Relaxed point defects in NaSr5Zn6O12 (P21)

Each is one defect in a periodic cell, named by the atoms that it adds and removes. Nearby atoms may have rearranged, and its site needn't be the most stable one. Unless it was free, the lattice is the bulk crystal's, which may come from another functional.

One O vacancy (Na4O47Sr20Zn24), relaxed in r2SCAN:
95
Lattice="0 11.4528 0 0.0118 -5.7264 -9.9637 -11.387 22.9056 9.9375" pbc="T T T"
Na -1.306 6.633 -8.264
Na -1.475 1.237 -8.21
Zn -1.343 -1.651 -6.735
Zn -1.343 4.071 -6.666
O -0.044 -3.077 -6.637
O -3.343 1.41 -6.628
O -0.032 2.66 -6.615
O -3.303 7.108 -6.623
Sr -1.366 1.142 -5.069
O -2.337 4.352 -4.958
Sr -1.372 6.877 -5.041
Zn -4.346 7.43 -5.003
O -5.607 8.891 -5.004
O -2.341 10.065 -5.01
Zn -4.337 13.156 -4.97
O -5.603 14.617 -4.992
O -0.111 2.571 -3.359
O -3.359 7.128 -3.326
O -0.114 8.298 -3.309
Zn -1.327 9.783 -3.318
Sr -4.329 10.353 -3.326
O -3.301 12.825 -3.325
Sr -7.068 13.229 -3.331
Sr -4.342 16.089 -3.333
Sr -7.102 18.96 -3.346
Zn -1.327 4.057 -3.232
Sr -1.302 1.039 -1.652
Zn -4.429 7.432 -1.701
O -5.666 8.904 -1.685
O -2.361 10.044 -1.651
Zn -7.127 10.338 -1.669
O -8.919 12.871 -1.68
Zn -4.299 13.199 -1.679
O -5.62 14.623 -1.686
Zn -7.149 16.007 -1.682
O -5.846 17.473 -1.695
O -9.016 18.621 -1.691
O -2.416 4.382 -1.621
Sr -1.496 6.872 -1.627
O -5.711 11.743 -1.644
O -0.013 2.785 -0.087
Zn -9.903 24.46 -0.094
O -3.432 7.18 -0.044
Zn -1.295 9.72 0.019
Sr -4.311 10.268 -0.011
Sr -6.96 13.219 -0.009
O -3.163 13.2 -0.028
O -8.051 15.67 0.012
Sr -4.41 16.169 -0.014
Zn -10.108 18.411 -0.041
Sr -7.108 18.961 -0.02
O -8.056 21.464 0.013
O -11.294 28.329 -0.042
Zn -1.766 3.497 0.06
O -0.219 8.062 0.111
O -2.384 10.055 1.649
O -5.68 11.755 1.621
O -2.446 15.828 1.639
O -9.041 18.684 1.632
Sr -9.994 21.133 1.58
Zn -7.011 21.769 1.643
O -8.982 24.41 1.605
Sr -10.019 26.985 1.621
Zn -4.204 13.204 1.661
O -5.583 14.61 1.664
Zn -7.041 15.999 1.658
O -5.805 17.493 1.664
Zn -4.309 18.886 1.67
O -5.615 20.336 1.661
O -11.297 22.652 3.174
Zn -10.075 24.139 3.232
Sr -4.296 10.365 3.309
Sr -7.051 13.218 3.293
O -8.071 15.714 3.309
Sr -4.317 16.105 3.316
Zn -10.071 18.406 3.289
Sr -7.07 18.948 3.309
O -8.056 21.44 3.285
O -11.294 28.375 3.346
O -9.039 24.379 4.931
O -5.792 11.755 4.955
Zn -7.055 16.02 4.965
O -5.787 17.482 4.985
O -9.053 18.655 4.984
Sr -10.025 21.179 5.006
Zn -7.055 21.745 4.956
Sr -10.033 26.932 5.049
O -8.076 21.431 6.593
O -11.337 22.658 6.554
Zn -10.049 24.106 6.62
O -8.057 27.167 6.613
Zn -10.065 29.842 6.695
O -11.339 28.384 6.757
Na -10.018 21.413 8.22
Na -9.981 26.668 8.189
